Relaxed structures: Au10In3 with Ni on 1 of 20 Au sites

The cell and atoms relaxed within their starting symmetry. The learned potential PET-MAD chose the sites of any additives.

The crystal (Au19In6Ni), relaxed in r2SCAN:
{"group": "Pm", "cell": {"a": 10.589, "b": 4.803, "c": 10.601, "beta": 119.83}, "sites": [["Au", "1a", 0.1763, 0, 0.0423], ["Au", "1a", 0.3265, 0, 0.6625], ["Au", "1a", 0.4169, 0, 0.9801], ["Au", "1a", 0.4812, 0, 0.2798], ["Au", "1a", 0.5658, 0, 0.5889], ["Au", "1a", 0.7352, 0, 0.2177], ["Au", "1a", 0.7973, 0, 0.512], ["Au", "1a", 0.872, 0, 0.8232], ["Au", "1a", 0.9554, 0, 0.1371], ["Au", "1b", 0.0479, 0.5, 0.8655], ["Au", "1b", 0.1306, 0.5, 0.1746], ["Au", "1b", 0.1988, 0.5, 0.4869], ["Au", "1b", 0.2808, 0.5, 0.798], ["Au", "1b", 0.4286, 0.5, 0.4121], ["Au", "1b", 0.5128, 0.5, 0.7228], ["Au", "1b", 0.596, 0.5, 0.0283], ["Au", "1b", 0.6615, 0.5, 0.3316], ["Au", "1b", 0.8258, 0.5, 0.9527], ["Au", "1b", 0.9741, 0.5, 0.5573], ["In", "1a", 0.0992, 0, 0.7268], ["In", "1a", 0.2501, 0, 0.3661], ["In", "1a", 0.6378, 0, 0.8965], ["In", "1b", 0.3632, 0.5, 0.1038], ["In", "1b", 0.7394, 0.5, 0.6355], ["In", "1b", 0.9034, 0.5, 0.2658], ["Ni", "1a", 0.0234, 0, 0.4321]]}
